Relaxed structures: amorphous Zr0.9Ba0.1O1.9 on GaN

The learned potential PET-MAD made the insulator by melting and quenching. DFT then relaxed each cell, the stacks only partly.

A periodic stack with two interfaces, and hydrogen caps where the channel is cut (Ba4Ga120H18N120O77Zr32), relaxed in r2SCAN:
371
Lattice="9.5674 5.5237 0 -9.5674 5.5237 0 0 0 45.5527" pbc="T T T"
Ga 1.557 2.807 0.042
Ga 0.064 5.584 0.027
Ga -1.592 2.764 0.065
Ga -4.709 8.302 0.057
N -3.221 1.887 0.644
N 3.202 1.885 0.61
N -7.982 4.628 0.613
N -4.784 4.635 0.585
N -1.55 4.636 0.621
N 7.967 4.626 0.581
N 0.023 7.408 0.644
N 3.199 7.379 0.588
N -0.018 1.834 0.674
N 1.617 4.644 0.657
N 4.81 4.635 0.659
N -3.123 7.355 0.652
Ga -3.199 1.846 2.593
Ga -0.005 1.833 2.603
Ga 3.191 1.846 2.581
Ga -7.98 4.607 2.574
Ga -4.783 4.605 2.566
Ga -1.587 4.61 2.584
Ga 1.6 4.611 2.598
Ga 4.787 4.612 2.594
Ga 7.973 4.607 2.555
Ga -3.173 7.363 2.593
Ga 0.001 7.374 2.592
Ga 3.192 7.365 2.562
N 0 0 3.237
N -4.784 2.762 3.237
N -1.595 2.762 3.237
N 1.595 2.762 3.237
N 4.784 2.762 3.237
N -6.378 5.524 3.237
N -3.189 5.524 3.237
N 0 5.524 3.237
N 3.189 5.524 3.237
N 6.378 5.524 3.237
N -1.595 8.286 3.237
N 1.595 8.286 3.237
Ga 0 0 5.194
Ga -4.784 2.762 5.194
Ga -1.595 2.762 5.194
Ga 1.595 2.762 5.194
Ga 4.784 2.762 5.194
Ga -6.378 5.524 5.194
Ga -3.189 5.524 5.194
Ga 0 5.524 5.194
Ga 3.189 5.524 5.194
Ga 6.378 5.524 5.194
Ga -1.595 8.286 5.194
Ga 1.595 8.286 5.194
N -3.189 1.841 5.835
N 0 1.841 5.835
N 3.189 1.841 5.835
N -7.973 4.603 5.835
N -4.784 4.603 5.835
N -1.595 4.603 5.835
N 1.595 4.603 5.835
N 4.784 4.603 5.835
N 7.973 4.603 5.835
N -3.189 7.365 5.835
N 0 7.365 5.835
N 3.189 7.365 5.835
Ga -3.189 1.841 7.791
Ga 0 1.841 7.791
Ga 3.189 1.841 7.791
Ga -7.973 4.603 7.791
Ga -4.784 4.603 7.791
Ga -1.595 4.603 7.791
Ga 1.595 4.603 7.791
Ga 4.784 4.603 7.791
Ga 7.973 4.603 7.791
Ga -3.189 7.365 7.791
Ga 0 7.365 7.791
Ga 3.189 7.365 7.791
N 0 0 8.432
N -4.784 2.762 8.432
N -1.595 2.762 8.432
N 1.595 2.762 8.432
N 4.784 2.762 8.432
N -6.378 5.524 8.432
N -3.189 5.524 8.432
N 0 5.524 8.432
N 3.189 5.524 8.432
N 6.378 5.524 8.432
N -1.595 8.286 8.432
N 1.595 8.286 8.432
Ga 0 0 10.389
Ga -4.784 2.762 10.389
Ga -1.595 2.762 10.389
Ga 1.595 2.762 10.389
Ga 4.784 2.762 10.389
Ga -6.378 5.524 10.389
Ga -3.189 5.524 10.389
Ga 0 5.524 10.389
Ga 3.189 5.524 10.389
Ga 6.378 5.524 10.389
Ga -1.595 8.286 10.389
Ga 1.595 8.286 10.389
N -3.189 1.841 11.029
N 0 1.841 11.029
N 3.189 1.841 11.029
N -7.973 4.603 11.029
N -4.784 4.603 11.029
N -1.595 4.603 11.029
N 1.595 4.603 11.029
N 4.784 4.603 11.029
N 7.973 4.603 11.029
N -3.189 7.365 11.029
N 0 7.365 11.029
N 3.189 7.365 11.029
H -3.189 1.841 12.049
H 0 1.841 12.049
H 3.189 1.841 12.049
H -7.973 4.603 12.049
H -1.595 4.603 12.049
H 4.784 4.603 12.049
H -3.189 7.365 12.049
H 0 7.365 12.049
H 3.189 7.365 12.049
H -3.189 1.841 16.009
H 0 1.841 16.009
H 3.189 1.841 16.009
H -7.973 4.603 16.009
H -1.595 4.603 16.009
H 4.784 4.603 16.009
H -3.189 7.365 16.009
H 0 7.365 16.009
H 3.189 7.365 16.009
N -3.189 1.841 17.029
N 0 1.841 17.029
N 3.189 1.841 17.029
N -7.973 4.603 17.029
N -4.784 4.603 17.029
N -1.595 4.603 17.029
N 1.595 4.603 17.029
N 4.784 4.603 17.029
N 7.973 4.603 17.029
N -3.189 7.365 17.029
N 0 7.365 17.029
N 3.189 7.365 17.029
Ga 0 0 17.669
Ga -4.784 2.762 17.669
Ga -1.595 2.762 17.669
Ga 1.595 2.762 17.669
Ga 4.784 2.762 17.669
Ga -6.378 5.524 17.669
Ga -3.189 5.524 17.669
Ga 0 5.524 17.669
Ga 3.189 5.524 17.669
Ga 6.378 5.524 17.669
Ga -1.595 8.286 17.669
Ga 1.595 8.286 17.669
N 0 0 19.626
N -4.784 2.762 19.626
N -1.595 2.762 19.626
N 1.595 2.762 19.626
N 4.784 2.762 19.626
N -6.378 5.524 19.626
N -3.189 5.524 19.626
N 0 5.524 19.626
N 3.189 5.524 19.626
N 6.378 5.524 19.626
N -1.595 8.286 19.626
N 1.595 8.286 19.626
Ga -3.189 1.841 20.266
Ga 0 1.841 20.266
Ga 3.189 1.841 20.266
Ga -7.973 4.603 20.266
Ga -4.784 4.603 20.266
Ga -1.595 4.603 20.266
Ga 1.595 4.603 20.266
Ga 4.784 4.603 20.266
Ga 7.973 4.603 20.266
Ga -3.189 7.365 20.266
Ga 0 7.365 20.266
Ga 3.189 7.365 20.266
N -3.189 1.841 22.223
N 0 1.841 22.223
N 3.189 1.841 22.223
N -7.973 4.603 22.223
N -4.784 4.603 22.223
N -1.595 4.603 22.223
N 1.595 4.603 22.223
N 4.784 4.603 22.223
N 7.973 4.603 22.223
N -3.189 7.365 22.223
N 0 7.365 22.223
N 3.189 7.365 22.223
Ga 0 0 22.863
Ga -4.784 2.762 22.863
Ga -1.595 2.762 22.863
Ga 1.595 2.762 22.863
Ga 4.784 2.762 22.863
Ga -6.378 5.524 22.863
Ga -3.189 5.524 22.863
Ga 0 5.524 22.863
Ga 3.189 5.524 22.863
Ga 6.378 5.524 22.863
Ga -1.595 8.286 22.863
Ga 1.595 8.286 22.863
N 0 0 24.82
N -4.784 2.762 24.82
N -1.595 2.762 24.82
N 1.595 2.762 24.82
N 4.784 2.762 24.82
N -6.378 5.524 24.82
N -3.189 5.524 24.82
N 0 5.524 24.82
N 3.189 5.524 24.82
N 6.378 5.524 24.82
N -1.595 8.286 24.82
N 1.595 8.286 24.82
Ga -0.003 7.363 25.441
Ga -3.194 1.849 25.514
Ga -0.01 1.833 25.478
Ga -7.977 4.612 25.457
Ga -4.788 4.593 25.504
Ga -1.59 4.61 25.5
Ga 1.598 4.604 25.451
Ga 4.788 4.598 25.462
Ga -6.377 7.36 25.47
Ga -3.195 7.359 25.461
Ga 3.182 7.354 25.473
Ga -1.589 10.125 25.484
N -0.033 1.811 27.436
N -7.989 4.619 27.39
N 1.61 4.572 27.389
N 4.813 4.565 27.408
N -6.394 7.339 27.438
N -3.225 7.33 27.392
N 3.12 7.29 27.43
N -0.014 7.369 27.367
N -1.584 10.103 27.439
N -3.215 1.858 27.52
N -4.816 4.542 27.483
N -1.564 4.634 27.473
Ga 1.557 2.743 27.987
Ga -4.78 8.247 28.042
Ga -1.618 8.246 28.036
Ga 1.536 8.318 27.973
Ga -1.583 2.781 28.126
Ga 3.219 5.422 28.061
Ga -6.406 5.484 28.083
Ga -3.212 5.508 28.109
Ga 6.403 5.504 28.073
Ga 0.07 5.578 28.062
Ga -0.012 11.025 28.141
Ga 4.669 8.212 28.165
O -1.669 7.829 29.786
O 1.462 8.453 29.835
O 4.636 2.688 29.945
O 1.547 2.825 29.88
O 6.361 5.343 29.893
O -3.368 5.523 29.929
O 0.649 5.657 29.872
O -1.357 2.99 29.953
O 3.446 5.286 29.955
O -6.627 5.595 29.952
O 4.183 7.956 29.966
O 0.147 10.936 29.966
Zr 2.5 6.975 30.743
Zr 2.965 1.887 30.873
Zr 0.009 4.046 30.949
Zr 5.147 4.502 31.077
Zr -2.435 6.791 31.19
Zr 1.35 10.119 31.225
Ba -3.6 3.31 31.484
O -1.511 4.98 31.843
O -3.058 8.731 32.088
O 2.146 8.384 32.319
O -7.166 6.129 32.427
O 3.663 3.058 32.53
O 1.967 5.841 32.464
O 4.953 5.988 32.47
O -0.667 7.376 32.495
O 0.799 3.228 32.654
O -4.04 6.077 32.77
O -0.073 10.127 32.824
Zr -1.644 9.109 33.441
Zr 2.24 4.187 33.676
Zr 0.976 7.341 33.682
Zr -5.546 6.714 33.854
Ba -1.932 5.212 34.307
O -3.095 2.519 34.37
Zr 5.425 6.38 34.388
O 6.97 4.935 34.649
Ba 0.451 0.828 34.722
O 0.809 5.378 34.743
O -0.889 7.803 34.856
O 2.409 2.564 35.036
O -6.314 5.317 35.132
O 3.758 4.897 35.254
O 3.815 7.543 35.291
O -4.451 7.51 35.39
O 1.421 8.676 35.385
O -0.925 3.344 36.089
Zr -6.421 3.719 36.279
O -3.689 4.711 36.436
O 5.949 6.45 36.494
Zr 3.747 3.023 36.603
Zr -2.897 2.864 36.675
O -0.512 10.132 36.743
Zr 0.412 4.721 36.78
Zr -0.124 8.097 36.78
Zr 7.069 4.736 37.031
Zr 3.616 6.183 36.99
O 1.59 6.57 37.031
O -1.049 6.116 37.108
O -2.397 8.277 37.07
Zr -3.477 6.554 37.3
O 2.157 3.963 37.683
O 4.835 4.46 37.674
O 4.436 8.171 37.679
O -5.27 7.148 37.895
O 2.287 9.388 38.323
O -2.22 2.534 38.466
O -0.118 4.398 38.845
O 7.06 5.173 38.94
O -0.169 8.034 38.89
O 3.401 6.18 39.078
O -2.869 6.185 39.164
O 0.138 0.594 39.258
Zr -0.894 6.224 39.458
Zr 3.705 8.178 39.647
Zr 1.8 4.373 39.841
Zr 5.279 5.168 39.799
Zr 0.805 9.874 39.751
Zr -0.967 2.115 39.939
O 3.645 4.093 40.555
O 0.902 5.879 40.766
O 5.191 6.975 40.756
O 0.853 2.809 40.852
O -5.158 3.988 40.995
O 2.091 8.189 40.997
O -2.122 3.504 41.298
O -7.693 5.231 41.285
O -0.41 9.14 41.313
Ba -4.15 6.449 41.422
O 6.04 4.237 41.497
O -1.419 6.393 41.484
O 7.911 6.46 41.464
O 3.305 2.187 42.16
Zr 0.343 7.423 42.275
Zr -3.226 2.063 42.43
Zr 1.537 1.455 42.452
Zr -6.527 3.868 42.513
Zr 4.237 3.936 42.622
Zr 7.935 4.653 42.605
Zr -1.418 4.7 42.822
O -0.059 0.101 43.6
O -4.856 2.862 43.57
O 1.667 8.264 43.646
O -1.221 8.433 43.65
O 3.327 5.274 43.698
O -6.611 5.51 43.686
O -2.991 5.462 43.667
O 0.081 5.79 43.687
O 6.463 5.839 43.669
O 1.189 2.798 43.826
O -1.844 2.911 43.785
O -4.265 8.385 43.845
Ga 0.002 0.033 45.467
Ga -4.793 2.794 45.473
Ga -3.169 5.541 45.525
Ga 3.213 5.52 45.506
Ga -6.393 5.571 45.536
Ga 6.367 5.579 45.547
Ga -1.566 8.294 45.485
Ga 1.601 8.31 45.539

A periodic stack with two interfaces, and hydrogen caps where the channel is cut (Ba4Ga120H18N120O77Zr32), relaxed in r2SCAN:
371
Lattice="9.5674 5.5237 0 -9.5674 5.5237 0 0 0 47.0915" pbc="T T T"
Ga 6.37 5.491 0.002
Ga -0.013 10.995 0.013
Ga -1.592 2.736 0.286
Ga 3.176 5.52 0.422
N 0.005 1.812 0.638
N 1.581 4.548 0.609
N -7.955 4.6 0.624
N -1.581 4.599 0.589
N -6.378 7.32 0.61
N -3.193 7.341 0.636
N -0.008 7.346 0.643
N 3.183 7.383 0.62
N -4.771 4.574 0.65
N 4.771 4.563 0.658
N 6.376 7.335 0.663
N -1.615 10.083 0.668
Ga -6.376 7.353 2.545
Ga 0.018 1.828 2.604
Ga -7.962 4.606 2.561
Ga -4.787 4.611 2.569
Ga -1.598 4.626 2.588
Ga 1.564 4.578 2.597
Ga 4.804 4.578 2.626
Ga -3.188 7.365 2.57
Ga -0.003 7.369 2.568
Ga 3.184 7.401 2.611
Ga 6.364 7.357 2.619
Ga -1.592 10.114 2.588
N 0 0 3.237
N -4.784 2.762 3.237
N -1.595 2.762 3.237
N 1.595 2.762 3.237
N 4.784 2.762 3.237
N -6.378 5.524 3.237
N -3.189 5.524 3.237
N 0 5.524 3.237
N 3.189 5.524 3.237
N 6.378 5.524 3.237
N -1.595 8.286 3.237
N 1.595 8.286 3.237
Ga 0 0 5.194
Ga -4.784 2.762 5.194
Ga -1.595 2.762 5.194
Ga 1.595 2.762 5.194
Ga 4.784 2.762 5.194
Ga -6.378 5.524 5.194
Ga -3.189 5.524 5.194
Ga 0 5.524 5.194
Ga 3.189 5.524 5.194
Ga 6.378 5.524 5.194
Ga -1.595 8.286 5.194
Ga 1.595 8.286 5.194
N -3.189 1.841 5.835
N 0 1.841 5.835
N 3.189 1.841 5.835
N -7.973 4.603 5.835
N -4.784 4.603 5.835
N -1.595 4.603 5.835
N 1.595 4.603 5.835
N 4.784 4.603 5.835
N 7.973 4.603 5.835
N -3.189 7.365 5.835
N 0 7.365 5.835
N 3.189 7.365 5.835
Ga -3.189 1.841 7.792
Ga 0 1.841 7.792
Ga 3.189 1.841 7.792
Ga -7.973 4.603 7.792
Ga -4.784 4.603 7.792
Ga -1.595 4.603 7.792
Ga 1.595 4.603 7.792
Ga 4.784 4.603 7.792
Ga 7.973 4.603 7.792
Ga -3.189 7.365 7.792
Ga 0 7.365 7.792
Ga 3.189 7.365 7.792
N 0 0 8.432
N -4.784 2.762 8.432
N -1.595 2.762 8.432
N 1.595 2.762 8.432
N 4.784 2.762 8.432
N -6.378 5.524 8.432
N -3.189 5.524 8.432
N 0 5.524 8.432
N 3.189 5.524 8.432
N 6.378 5.524 8.432
N -1.595 8.286 8.432
N 1.595 8.286 8.432
Ga 0 0 10.389
Ga -4.784 2.762 10.389
Ga -1.595 2.762 10.389
Ga 1.595 2.762 10.389
Ga 4.784 2.762 10.389
Ga -6.378 5.524 10.389
Ga -3.189 5.524 10.389
Ga 0 5.524 10.389
Ga 3.189 5.524 10.389
Ga 6.378 5.524 10.389
Ga -1.595 8.286 10.389
Ga 1.595 8.286 10.389
N -3.189 1.841 11.029
N 0 1.841 11.029
N 3.189 1.841 11.029
N -7.973 4.603 11.029
N -4.784 4.603 11.029
N -1.595 4.603 11.029
N 1.595 4.603 11.029
N 4.784 4.603 11.029
N 7.973 4.603 11.029
N -3.189 7.365 11.029
N 0 7.365 11.029
N 3.189 7.365 11.029
H -3.189 1.841 12.049
H 0 1.841 12.049
H 3.189 1.841 12.049
H -7.973 4.603 12.049
H -1.595 4.603 12.049
H 4.784 4.603 12.049
H -3.189 7.365 12.049
H 0 7.365 12.049
H 3.189 7.365 12.049
H -3.189 1.841 16.009
H 0 1.841 16.009
H 3.189 1.841 16.009
H -7.973 4.603 16.009
H -1.595 4.603 16.009
H 4.784 4.603 16.009
H -3.189 7.365 16.009
H 0 7.365 16.009
H 3.189 7.365 16.009
N -3.189 1.841 17.029
N 0 1.841 17.029
N 3.189 1.841 17.029
N -7.973 4.603 17.029
N -4.784 4.603 17.029
N -1.595 4.603 17.029
N 1.595 4.603 17.029
N 4.784 4.603 17.029
N 7.973 4.603 17.029
N -3.189 7.365 17.029
N 0 7.365 17.029
N 3.189 7.365 17.029
Ga 0 0 17.669
Ga -4.784 2.762 17.669
Ga -1.595 2.762 17.669
Ga 1.595 2.762 17.669
Ga 4.784 2.762 17.669
Ga -6.378 5.524 17.669
Ga -3.189 5.524 17.669
Ga 0 5.524 17.669
Ga 3.189 5.524 17.669
Ga 6.378 5.524 17.669
Ga -1.595 8.286 17.669
Ga 1.595 8.286 17.669
N 0 0 19.626
N -4.784 2.762 19.626
N -1.595 2.762 19.626
N 1.595 2.762 19.626
N 4.784 2.762 19.626
N -6.378 5.524 19.626
N -3.189 5.524 19.626
N 0 5.524 19.626
N 3.189 5.524 19.626
N 6.378 5.524 19.626
N -1.595 8.286 19.626
N 1.595 8.286 19.626
Ga -3.189 1.841 20.266
Ga 0 1.841 20.266
Ga 3.189 1.841 20.266
Ga -7.973 4.603 20.266
Ga -4.784 4.603 20.266
Ga -1.595 4.603 20.266
Ga 1.595 4.603 20.266
Ga 4.784 4.603 20.266
Ga 7.973 4.603 20.266
Ga -3.189 7.365 20.266
Ga 0 7.365 20.266
Ga 3.189 7.365 20.266
N -3.189 1.841 22.223
N 0 1.841 22.223
N 3.189 1.841 22.223
N -7.973 4.603 22.223
N -4.784 4.603 22.223
N -1.595 4.603 22.223
N 1.595 4.603 22.223
N 4.784 4.603 22.223
N 7.973 4.603 22.223
N -3.189 7.365 22.223
N 0 7.365 22.223
N 3.189 7.365 22.223
Ga 0 0 22.863
Ga -4.784 2.762 22.863
Ga -1.595 2.762 22.863
Ga 1.595 2.762 22.863
Ga 4.784 2.762 22.863
Ga -6.378 5.524 22.863
Ga -3.189 5.524 22.863
Ga 0 5.524 22.863
Ga 3.189 5.524 22.863
Ga 6.378 5.524 22.863
Ga -1.595 8.286 22.863
Ga 1.595 8.286 22.863
N 0 0 24.82
N -4.784 2.762 24.82
N -1.595 2.762 24.82
N 1.595 2.762 24.82
N 4.784 2.762 24.82
N -6.378 5.524 24.82
N -3.189 5.524 24.82
N 0 5.524 24.82
N 3.189 5.524 24.82
N 6.378 5.524 24.82
N -1.595 8.286 24.82
N 1.595 8.286 24.82
Ga -0.021 1.828 25.429
Ga 1.589 4.633 25.425
Ga -3.2 1.847 25.461
Ga -7.963 4.604 25.484
Ga -4.781 4.609 25.512
Ga -1.598 4.614 25.46
Ga 4.783 4.6 25.47
Ga 7.97 4.607 25.462
Ga -6.353 7.349 25.465
Ga -3.191 7.365 25.493
Ga 0.001 7.386 25.48
Ga 3.201 7.372 25.501
N -0.008 1.841 27.402
N -3.196 1.881 27.387
N -7.939 4.626 27.417
N -1.585 4.649 27.383
N 1.56 4.649 27.395
N 4.772 4.602 27.395
N 7.969 4.654 27.392
N -3.206 7.395 27.444
N 0.003 7.448 27.434
N 3.187 1.85 27.473
N -4.779 4.656 27.469
N 3.232 7.375 27.465
Ga 1.577 2.794 27.705
Ga -1.605 2.798 28.01
Ga -0.04 5.593 28.041
Ga 6.366 5.576 28.016
Ga -1.624 8.363 28.048
Ga -4.733 2.806 28.139
Ga 4.778 2.795 28.147
Ga 3.213 5.511 28.066
Ga -3.165 5.555 28.117
Ga 1.636 8.332 28.09
Ga 0.013 11.038 28.064
Ga -6.385 5.527 28.2
O -1.622 2.908 29.788
O 6.194 5.52 29.809
O 0.137 10.907 29.848
O 2.893 5.256 29.856
O -2.824 5.57 29.934
O -0.007 5.973 29.867
O 1.896 8.299 29.939
O -1.863 8.484 29.912
O 4.717 2.864 29.988
O -4.552 3.104 29.968
O -6.433 5.475 30.05
Zr 1.749 6.416 30.896
Zr 6.039 4.002 30.954
Zr -1.563 6.804 31.083
Zr -2.743 3.672 31.152
Zr -6.049 3.869 31.209
Zr 0.202 9.974 31.531
Ba 2.592 2.109 31.937
O 0.085 7.824 32.02
O 7.843 4.775 32.225
O 3.233 7.355 32.17
O -3.269 1.978 32.326
O -0.863 3.152 32.306
O -4.547 4.619 32.355
O -2.034 5.315 32.379
O -2.862 7.852 32.403
O 1.948 9.558 32.5
O 0.417 0.672 32.634
O 0.984 5.534 32.575
O 5.192 4.617 32.755
Zr -1.388 1.366 33.096
Zr 4.824 6.527 33.451
Zr 1.517 7.586 33.719
Zr -0.444 4.565 33.759
Zr -3.736 5.959 33.768
O -5.383 7.207 33.809
Zr -2.552 9.333 33.928
O 2.998 6.176 34.339
O 6.795 5.843 34.453
O -0.633 8.96 34.673
O -1.206 2.591 34.797
O 1.165 3.67 34.757
O -1.896 5.547 34.83
O 5.096 7.708 35.125
O -3.131 7.792 35.116
O 2.269 8.872 35.102
O 0.515 6.374 35.183
O -4.71 5.35 35.468
Zr -5.629 7.07 35.869
O 3.909 3.85 36.05
Zr 2.229 5.154 35.982
O -7.554 6.547 36.077
Zr -1.367 7.174 36.124
Zr 0.789 9.999 36.112
Zr 0.429 2.401 36.247
O -0.509 0.476 36.257
Zr -2.711 1.72 36.252
Zr 3.762 8.467 36.626
O 2.979 6.708 37.093
O 6.151 5.74 37.2
O 0.036 8.403 37.157
O -1.253 2.756 37.432
O 1.325 3.912 37.372
O -3.916 3.115 37.478
Zr 5.235 4.062 37.578
O -2.527 8.567 37.551
O -1.841 5.865 37.65
O 2.233 9.568 37.654
O -4.781 7.388 37.755
Zr -2.336 3.858 38.759
Zr -3.022 7.072 38.849
Zr 0.844 8.586 39.06
O 4.282 4.466 39.286
O -0.892 7.627 39.786
Ba 1.531 4.715 39.903
O -3.471 5.305 39.863
O -2.762 2.383 39.992
O 2.203 7.478 40.077
O 0.192 9.951 40.247
O -1.063 4.436 40.4
O -3.375 8.164 40.52
O 6.905 5.172 40.781
Zr 5.008 4.216 41.132
Zr -1.443 9.073 41.169
Zr -2.494 5.147 41.68
Zr 6.697 7.051 41.708
O 3.231 3.822 41.871
O 4.733 6.365 41.928
Zr 3.071 7.556 41.853
O -3.141 3.49 42.632
O -6.196 3.757 42.685
O -4.202 6.018 42.782
O -1.585 6.611 42.8
O 1.691 6.585 42.828
O 8.117 6.339 42.928
O -0.361 9.123 42.928
O -3.133 9.158 42.929
Ba -8.056 5.946 43.507
Zr 0.153 7.303 44.02
Zr -3.344 7.355 44.019
Zr -4.742 4.334 44.065
Ba 2.905 4.473 44.222
Zr 7.797 4.809 44.191
O 1.617 2.565 45.149
O -6.172 5.277 45.177
O -3.304 5.566 45.216
O 0.198 5.664 45.198
O -4.719 8.217 45.21
O -1.659 8.194 45.19
O 1.37 8.272 45.229
O -4.582 2.774 45.251
O 6.294 5.41 45.306
O -0.216 10.911 45.319
Ga 1.602 2.665 46.927
Ga -4.76 2.755 47.038
Ga -6.35 5.484 46.986
Ga -3.214 5.509 47.04
Ga 0.02 5.531 46.989
Ga -4.795 8.225 47.028
Ga 1.555 8.303 47.014
Ga -1.604 8.251 47.07
